Relaxed structures: amorphous Hf36Sc36Ta28 oxide

A learned potential made each cell by melting and quenching, and DFT then relaxed it at 0 K.

A cell of the glass, with its volume free (Hf12O67Sc12Ta10), relaxed in r2SCAN+rVV10:
101
Lattice="10.8223 0 0 0 10.8223 0 0 0 10.8223" pbc="T T T"
O 10.751 4.609 0.132
Ta 1.567 0.524 0.171
O 1.18 2.377 0.443
O 1.574 9.318 0.417
O 5.049 2.467 0.529
Sc 3.992 4.411 0.708
O 7.932 5.768 0.746
O 9.823 9.064 0.678
Hf 2.99 7.886 0.815
O 8.886 0.936 0.975
Ta 8.491 7.607 0.965
O 4.713 8.958 0.999
O 3.096 0.54 1.59
Ta 7.496 3.972 1.552
Sc 0.589 3.744 1.822
O 2.383 4.751 1.796
O 5.669 4.718 1.939
O 0.742 0.175 2.055
Sc 5.043 1.265 2.148
O 9.915 7.088 2.176
O 9.293 3.986 2.314
O 7.23 7.812 2.35
O 6.523 10.679 2.343
O 1.829 7.716 2.467
Sc 0.243 9.06 2.469
Sc 8.358 0.634 2.765
O 7.08 2.439 2.772
Hf 5.618 8.921 2.78
O 4.496 7.03 3.079
Ta 2.256 0.586 3.336
O 3.774 2.163 3.386
Sc 2.241 6.03 3.404
O 1.102 2.215 3.455
O 9.135 9.706 3.526
O 4.165 10.318 3.549
O 7.505 5.083 3.589
O 0.535 4.868 3.738
Hf 9.499 5.761 3.669
Ta 5.472 5.535 3.861
O 1.443 9.818 4.187
O 9.133 1.928 4.268
O 3.664 4.876 4.419
Ta 7.784 3.24 4.631
O 5.818 3.679 4.609
O 9.3 7.273 4.817
O 6.108 9.154 4.805
Hf 0.09 2.989 4.961
O 9.322 4.302 5.208
O 2.963 0.84 5.348
Hf 4.116 2.724 5.321
Ta 8.644 9.035 5.316
O 1.826 6.776 5.353
O 5.976 6.255 5.49
Ta 4.72 10.417 5.503
O 5.592 1.315 5.554
O 1.996 3.266 5.958
Hf 1.539 8.683 6.093
O 3.542 9.017 6.069
O 10.347 9.246 6.088
O 8.248 10.74 6.208
O 0.088 1.516 6.264
Hf 2.808 5.265 6.405
O 7.488 2.903 6.451
Sc 5.556 7.922 6.706
O 7.641 8.069 6.668
O 4.449 4.152 6.78
Ta 1.913 1.373 7.132
O 3.942 6.681 7.237
O 5.629 10.099 7.168
O 1.44 10.421 7.344
Sc 9.936 0.023 7.417
Sc 6.362 4.374 7.374
Sc 6.848 1.009 7.505
O 3.76 1.733 7.571
O 1.298 7.927 8.014
O 1.951 5.169 8.196
O 7.632 5.551 8.424
O 5.981 2.824 8.544
O 10.256 4.092 8.476
O 8.506 0.866 8.637
Sc 7.935 7.654 8.582
O 9.438 9.167 8.645
O 1.144 2.035 8.661
O 5.96 7.825 8.659
Hf 2.938 6.874 8.962
O 5.794 0.446 9.499
Ta 4.544 1.976 9.507
Hf 1.123 3.83 9.516
O 3.488 8.652 9.616
Hf 0.265 8.452 9.748
O 3.296 3.52 9.825
Hf 9.035 4.878 9.759
Sc 5.343 9.311 9.84
O 3.095 0.667 9.902
O 0.073 10.745 9.854
O 9.463 6.971 9.961
Hf 8.805 10.581 10.277
O 1.474 6.96 10.435
O 7.481 8.903 10.54
O 7.882 3.414 10.671
O 3.925 6.241 10.697

A cell of the glass, with its volume free (Hf12O66Sc13Ta9), relaxed in r2SCAN+rVV10:
100
Lattice="10.8238 0 0 0 10.8238 0 0 0 10.8238" pbc="T T T"
Hf 6.923 10.126 0.157
O 5.819 5.718 0.422
O 0.184 9.685 0.393
Ta 4.673 7.201 0.574
Sc 9.796 7.952 0.559
O 8.772 4.483 0.658
O 0.756 1.483 0.814
O 3.988 3.203 0.862
O 1.586 4.045 0.869
O 6.532 3.386 1.065
O 6.191 8.372 1.055
Sc 9.792 0.333 1.199
Sc 10.517 3.476 1.184
O 3.344 6.182 1.613
O 3.714 8.69 1.616
O 8.501 9.548 1.588
O 8.941 2.085 1.773
O 8.623 6.771 1.798
O 0.382 7.246 1.775
Hf 5.349 2.074 2.029
O 3.647 0.845 2.143
O 6.112 0.11 2.213
Sc 7.446 4.921 2.222
Hf 2.919 4.317 2.379
Sc 1.665 0.879 2.577
Sc 2.151 7.787 2.612
Hf 7.45 8.156 2.653
O 10.644 4.549 2.845
O 6.092 6.457 3.049
Hf 4.413 9.997 3.031
O 10.436 0.399 3.137
O 1.831 9.802 3.206
O 1.725 2.732 3.361
O 4.513 3.369 3.389
Hf 10.144 6.424 3.378
O 7.08 3.082 3.469
Sc 8.548 1.63 3.995
O 2.126 5.214 4.009
O 8.432 5.505 4.015
O 9.046 8.357 3.968
O 6.055 8.851 3.993
O 0.746 7.719 4.255
O 3.527 7.69 4.254
Hf 10.779 9.628 4.33
Ta 0.666 3.79 4.624
O 9.88 2.824 4.726
Ta 5.265 7.052 4.708
O 4.067 0.032 4.777
Hf 5.817 3.407 5.056
O 6.538 1.444 5.25
O 4.955 5.288 5.312
O 10.768 5.513 5.289
O 9.007 10.607 5.271
Sc 1.939 6.72 5.619
O 6.986 6.997 5.745
Sc 7.809 8.927 5.736
Sc 8.757 5.58 6.021
O 0.567 10.374 6.033
Ta 5.21 0.457 6.244
O 4.246 2.65 6.295
O 1.302 3.088 6.337
O 7.053 4.375 6.372
O 6.059 9.697 6.408
O 9.311 7.567 6.608
O 4.783 7.357 6.792
O 2.601 5.294 6.868
O 2.18 8.135 6.892
O 9.305 1.71 7.203
Ta 9.935 10.784 7.178
Hf 6.012 5.838 7.347
Ta 3.138 3.699 7.521
O 8.343 9.707 7.579
O 9.69 4.62 7.659
O 3.801 10.606 7.673
O 5.898 1.215 7.958
Hf 10.691 2.938 7.977
Hf 3.653 8.542 8.018
O 4.65 4.765 8.337
O 7.636 6.489 8.376
O 0.486 0.861 8.489
Ta 9.027 8.013 8.468
O 10.568 9.338 8.556
O 1.696 3.443 8.836
O 3.986 2.597 9.194
Ta 4.664 0.71 9.254
O 7.16 3.804 9.355
Sc 8.823 5.039 9.45
O 2.235 8.856 9.46
O 4.261 7.276 9.616
O 9.961 6.83 9.691
O 5.343 9.791 9.731
Ta 1.162 10.279 9.719
O 9.855 3.08 9.858
O 8.138 8.719 10.014
O 2.773 0.537 10.1
Sc 5.337 4.01 10.203
O 8.462 0.567 10.457
Sc 2.341 2.559 10.556
O 5.942 1.297 10.718
Hf 7.966 2.523 10.715

A cell of the glass, with its volume free (Hf13O69Sc12Ta10), relaxed in r2SCAN+rVV10:
104
Lattice="10.9733 0 0 0 10.9733 0 0 0 10.9733" pbc="T T T"
Ta 4.182 7.33 0.072
O 2.533 6.398 0.169
Hf 7.501 2.781 0.299
O 0.754 8.467 0.501
Ta 10.141 9.418 0.468
Sc 7.331 6.57 0.892
O 9.339 7.56 0.954
O 8.416 1.355 1.349
Hf 4.623 4.095 1.306
O 1.167 4.481 1.304
O 7.875 4.516 1.324
O 5.314 6.126 1.338
Hf 0.344 6.583 1.255
O 5.918 10.624 1.476
O 8.544 9.781 1.648
O 10.911 10.945 1.607
O 5.839 2.53 1.702
O 2.48 0.128 1.879
O 3.57 8.265 1.895
Hf 4.317 0.984 1.966
O 3.321 2.69 2.108
Ta 7.443 0.233 2.486
O 10.059 5.839 2.752
O 7.452 6.717 2.915
Sc 2.037 4.005 3.025
O 1.649 6.491 2.984
Ta 0.986 0.245 3.136
O 3.9 4.934 3.057
O 10.887 8.193 3.064
Sc 8.855 8.271 3.116
Sc 8.321 4.822 3.215
O 1.125 2.013 3.487
Ta 2.657 8.066 3.503
Sc 5.483 6.096 3.594
O 5.53 0.795 3.667
O 7.98 1.662 3.843
O 6.512 4.224 3.961
O 7.981 10.073 4.023
O 2.131 9.863 4.093
O 0.676 4.623 4.385
Ta 10.934 6.496 4.398
O 4.1 7.492 4.508
O 10.71 10.787 4.649
Hf 6.15 2.383 4.664
O 9.349 7.555 5.01
O 9.15 4.989 5.094
Hf 8.906 0.463 5.295
O 4.302 2.986 5.321
O 6.41 6.658 5.308
O 1.378 7.71 5.254
O 9.443 2.285 6.047
Hf 10.743 3.829 6.017
Sc 0.963 9.694 6.008
O 2.644 5.582 6.062
O 7.045 1.395 6.273
Hf 8.144 6.451 6.297
O 0.006 5.926 6.418
O 1.557 2.977 6.484
Sc 4.907 7.221 6.547
Ta 3.374 3.908 6.63
O 2.561 10.688 6.729
O 8.576 10.114 6.823
O 5.093 9.297 6.86
O 0.046 0.199 7.34
O 4.765 5.092 7.263
Ta 1.539 6.807 7.252
Sc 6.466 10.627 7.308
O 7.819 4.762 7.422
O 3.176 7.889 7.58
O 0.603 8.453 7.598
Hf 8.19 2.733 7.755
O 6.533 7.034 7.76
O 10.186 3.827 7.947
Sc 1.65 1.448 7.95
O 9.102 6.993 8.024
O 3.422 2.627 8.093
Ta 3.552 9.794 8.111
O 6.178 2.996 8.162
O 4.864 0.254 8.492
Ta 9.672 10.491 8.491
O 1.709 5.462 8.571
O 8.738 1.061 8.732
Hf 6.158 5.051 8.749
O 7.066 9.862 8.981
Hf 9.425 5.307 9.097
Sc 7.569 7.951 9.213
O 2.284 10.865 9.179
Hf 4.808 2.231 9.576
O 8.451 3.526 9.671
O 4.772 6.247 9.68
O 9.326 8.973 9.714
O 1.263 2.348 9.855
O 7.668 5.998 9.948
O 4.037 8.996 9.945
O 10.799 10.808 10.114
O 6.479 1.293 10.289
Hf 1.649 4.343 10.328
Sc 5.741 10.291 10.435
O 5.863 3.898 10.491
O 10.805 5.596 10.47
O 3.497 3.674 10.63
Sc 1.686 0.622 10.905
O 3.975 0.901 10.934
O 6.324 8.18 10.961

A cell of the glass, with its volume free (Hf12O67Sc12Ta10), relaxed in r2SCAN+rVV10:
101
Lattice="10.6221 0 0 0 10.6221 0 0 0 10.6221" pbc="T T T"
Ta 4.431 3.052 0.01
Hf 8.583 4.025 0.219
O 5.759 7.258 0.176
O 4.554 1.324 0.712
Sc 7.602 0.576 0.763
O 3.683 9.248 0.762
O 9.015 5.947 0.922
O 5.903 3.803 1.038
Ta 1.886 4.942 0.974
O 6.526 9.487 0.983
O 0.144 3.946 1.071
O 3.161 6.425 1.097
Ta 0.242 10.332 1.069
Hf 7.655 7.67 1.346
Hf 5.089 5.706 1.59
O 9.555 8.536 1.707
O 3.524 4.021 1.765
O 0.689 6.525 1.767
O 1.46 1.119 2.153
O 8.393 3.697 2.215
O 6.894 6.099 2.228
Sc 3.468 0.597 2.258
Sc 2.916 8.066 2.276
O 9.568 0.516 2.364
O 1.288 9.308 2.362
O 6.978 1.147 2.574
Hf 10.02 4.963 2.743
Sc 6.582 3.066 2.853
O 1.632 4.744 3.036
O 4.65 7.226 2.974
O 7.219 8.626 3.186
O 4.054 9.642 3.299
Hf 0.016 8.07 3.436
O 4.344 2.083 3.468
O 5.155 4.595 3.557
Hf 0.229 1.568 3.692
Sc 7.967 10.456 3.758
Ta 3.23 3.997 3.897
O 9.521 6.493 3.966
O 10.06 3.438 4.105
Ta 5.485 8.538 4.104
O 1.9 7.725 4.24
O 1.9 2.661 4.379
O 9.51 9.117 4.71
O 6.142 10.293 4.825
O 8.947 1.168 4.901
O 6.762 2.932 4.943
O 3.215 5.528 5.048
O 0.955 0.363 5.103
O 6.49 7.08 5.059
Hf 5.202 1.513 5.259
Sc 6.129 5.093 5.343
Sc 8.332 7.333 5.687
O 4.328 8.218 5.698
Hf 8.983 3.075 5.773
O 8.106 5.081 5.788
O 3.566 0.504 5.937
O 3.913 3.105 5.93
Ta 2.611 7.234 5.967
Hf 2.04 1.839 6.259
Sc 9.935 10.591 6.302
O 0.778 6.845 6.454
O 10.537 2.034 6.642
O 10.234 4.535 6.81
O 8.28 9.048 6.962
O 5.855 0.859 7.111
O 5.398 5.229 7.188
Sc 4.428 9.721 7.161
O 2.506 8.765 7.326
O 7.702 3.172 7.505
O 2.833 6.013 7.573
O 7.489 6.74 7.601
O 1.852 3.634 7.723
Sc 3.873 4.188 7.82
O 8.562 0.789 7.928
Hf 8.56 5.102 7.91
Ta 0.924 5.48 7.855
O 1.848 1.028 8.061
O 10.501 9.656 8.143
Ta 6.94 1.693 8.428
O 5.283 8.248 8.528
O 9.986 6.401 8.613
Ta 8.649 9.541 8.744
Hf 5.922 6.334 8.833
O 5.081 2.621 8.879
Hf 1.831 9.862 8.94
O 3.914 10.249 9.064
Sc 0.876 2.464 9.206
O 9.822 3.696 9.275
O 6.758 10.464 9.407
O 7.379 5.074 9.596
O 4.548 5 9.763
O 1.324 5.694 9.858
O 8.398 8.082 9.951
Ta 5.172 9.225 10.238
O 1.111 0.736 10.336
O 7.542 2.251 10.257
O 2.495 3.311 10.316
O 0.899 8.827 10.452
O 9.273 10.538 10.472
Sc 10.393 7.117 10.562

A cell of the glass, with its volume free (Hf13O68Sc13Ta9), relaxed in r2SCAN+rVV10:
103
Lattice="10.7148 0 0 0 10.7148 0 0 0 10.7148" pbc="T T T"
O 3.62 3.564 0.255
Sc 2.079 2.186 0.544
O 3.758 6.539 0.508
O 6.627 7.786 0.551
O 4.002 0.887 0.677
O 1.416 0.196 0.944
O 8.333 5.358 0.87
O 2.657 8.733 0.894
Ta 4.64 8.12 1.073
Hf 10.501 4.287 1.224
O 5.845 5.081 1.33
O 6.364 2.228 1.396
O 1.244 5.906 1.538
O 9.324 10.321 1.548
O 6.501 10.576 1.453
Ta 8.125 1.094 1.575
O 8.997 2.817 1.661
Sc 3.916 4.814 1.734
O 9.29 7.572 1.988
O 1.503 3.284 2.152
Sc 7.262 3.969 2.206
Ta 4.967 1.07 2.292
Sc 7.351 6.927 2.349
O 4.296 9.648 2.462
Ta 2.096 9.957 2.5
O 4.391 2.866 2.743
O 5.317 7.421 2.801
Hf 0.162 6.85 3.008
O 10.146 4.918 3.147
O 2.943 0.878 3.191
O 1.958 8.028 3.256
O 0.509 10.221 3.387
O 8.13 0.752 3.508
O 7.399 5.383 3.629
O 7.415 8.647 3.574
Hf 9.248 9.702 3.636
O 3.172 5.021 3.663
Hf 2.651 2.93 3.869
O 5.569 0.36 3.988
O 6.879 3.016 4.107
Ta 5.573 9.089 4.055
O 10.087 8.059 4.503
Hf 2.859 6.765 4.717
O 0.898 2.603 4.809
O 0.932 6.119 4.796
O 4.11 8.331 4.913
Sc 10.659 4.345 5.115
Sc 6.884 1.327 5.287
Ta 7.661 4.366 5.303
O 9.156 2.942 5.634
O 9.061 5.596 5.578
O 9.359 10.499 5.605
O 3.535 3.034 5.738
O 6.265 9.473 5.804
O 6.389 5.549 6.146
Hf 10.573 1.412 6.24
O 1.598 0.377 6.302
O 3.644 5.684 6.3
Hf 10.327 7.114 6.273
O 4.932 0.982 6.41
O 2.058 7.554 6.574
O 6.746 3.082 6.69
O 8.397 7.91 6.67
Hf 4.928 4.167 6.79
O 0.24 5.355 7.09
O 7.383 0.531 7.17
Hf 2.958 1.64 7.315
O 10.508 8.793 7.42
Sc 1.697 9.396 7.447
O 1.12 2.647 7.503
Sc 6.67 7.134 7.517
O 4.786 8.132 7.525
Ta 8.703 9.669 7.492
Ta 5.392 10.185 7.463
Ta 3.438 6.766 7.941
O 3.516 10.348 7.926
O 9.654 0.739 7.992
O 4.267 3.069 8.228
O 6.891 9.121 8.282
O 9.221 3.473 8.509
O 5.099 5.715 8.465
Hf 7.881 2.071 8.557
Hf 0.347 4.16 8.655
O 2.245 5.6 8.981
O 5.816 0.667 9.111
O 7.776 6.471 9.057
O 2.594 8.137 9.058
O 1.165 10.314 9.124
O 2.907 1.53 9.4
O 8.854 9.191 9.499
O 6.603 3.357 9.599
Hf 4.85 2.311 9.993
Sc 2.945 10.196 10.016
Sc 6.598 5.313 10.136
O 10.589 5.631 10.168
O 8.223 0.958 10.295
O 4.857 9.242 10.27
Sc 6.887 9.766 10.28
Sc 10.42 10.173 10.372
O 0.526 3.077 10.453
Hf 1.676 6.909 10.527
Sc 9.132 7.109 10.512
O 0.174 8.201 10.668

A cell of the glass, with its volume free (Hf12O67Sc12Ta10), relaxed in r2SCAN+rVV10:
101
Lattice="10.7835 0 0 0 10.7835 0 0 0 10.7835" pbc="T T T"
Sc 5.527 1.871 0.077
O 5.201 3.919 0.1
O 10.493 6.854 0.154
Sc 6.095 8.885 0.182
O 0.444 3.758 0.327
O 8.365 2.342 0.405
Sc 2.656 9.557 0.453
Ta 1.702 2.377 0.587
O 4.241 8.472 0.64
O 6.473 0.191 0.74
O 3.098 5.076 0.939
Sc 9.405 3.935 1.33
O 3.522 2.173 1.439
O 1.836 7.995 1.444
O 8.876 0.015 1.632
O 5.543 6.066 1.576
O 7.701 4.908 1.687
Ta 10.757 7.194 1.933
Sc 3.644 6.825 1.971
O 6.004 2.495 2.07
Sc 4.62 4.016 2.173
O 6.546 8.539 2.213
O 8.867 7.451 2.338
O 1.305 2.073 2.432
O 2.521 10.427 2.404
Hf 7.649 1.508 2.473
O 10.418 5.379 2.635
O 9.478 2.501 2.817
Hf 7.125 6.521 2.806
O 10.765 9.031 2.766
Sc 8.583 9.374 2.966
Ta 3.115 1.377 3.353
O 3.736 8.322 3.437
O 3.977 5.429 3.524
O 1.336 6.898 3.46
Ta 1.836 8.911 3.47
O 7.045 10.7 3.662
Hf 5.511 9.263 3.912
O 4.546 0.308 4.049
Hf 0.188 2.312 4.139
O 4.102 2.853 4.131
O 1.505 3.966 4.199
O 7.456 2.399 4.379
O 7.852 5.427 4.369
O 6.714 7.705 4.526
Ta 0.344 5.467 4.552
O 1.845 1.137 4.655
O 8.942 9.193 4.932
Sc 5.762 1.622 5.219
O 10.038 3.898 5.209
Sc 3.286 4.671 5.229
O 1.419 8.958 5.238
O 10.052 6.782 5.516
O 10.168 1.139 5.625
Ta 8.003 3.823 5.582
O 1.637 5.955 5.864
O 4.845 9.066 5.876
Hf 8.029 7.204 5.969
O 6.063 3.633 6.058
Hf 8.967 10.415 6.395
O 7.028 0.302 6.536
O 4.279 5.97 6.485
O 2.146 3.07 6.737
Hf 0.837 7.713 6.797
O 4.562 1.258 6.887
O 7.949 5.332 6.866
O 8.59 2.728 7.011
Sc 0.102 2.337 7.247
Ta 4.515 7.889 7.244
O 6.357 7.116 7.259
O 8.46 8.622 7.337
O 0.003 9.655 7.389
Hf 5.886 5.101 7.488
O 2.644 7.878 7.484
Ta 3.258 2.153 7.971
Hf 5.867 0.102 8.224
O 1.576 1.084 8.161
O 4.294 3.797 8.197
O 10.38 6.942 8.287
O 10.469 3.802 8.401
O 4.966 9.092 8.667
O 9.725 1.105 8.838
Sc 8.513 3.09 9.031
O 6.875 4.225 8.984
Ta 0.501 10.458 9.054
O 6.943 1.499 9.246
O 2.032 5.604 9.23
O 4.969 6.065 9.311
Sc 8.789 8.107 9.251
O 4.337 0.97 9.409
O 7.335 9.733 9.408
Hf 0.048 5.396 9.495
O 1.759 9.219 9.533
O 2.683 2.985 9.8
Ta 3.609 4.84 9.859
O 9.838 9.625 10.109
O 8.917 4.833 10.235
Hf 8.39 0.365 10.447
O 7.341 7.281 10.43
Hf 6.821 5.343 10.663
O 1.213 0.691 10.78
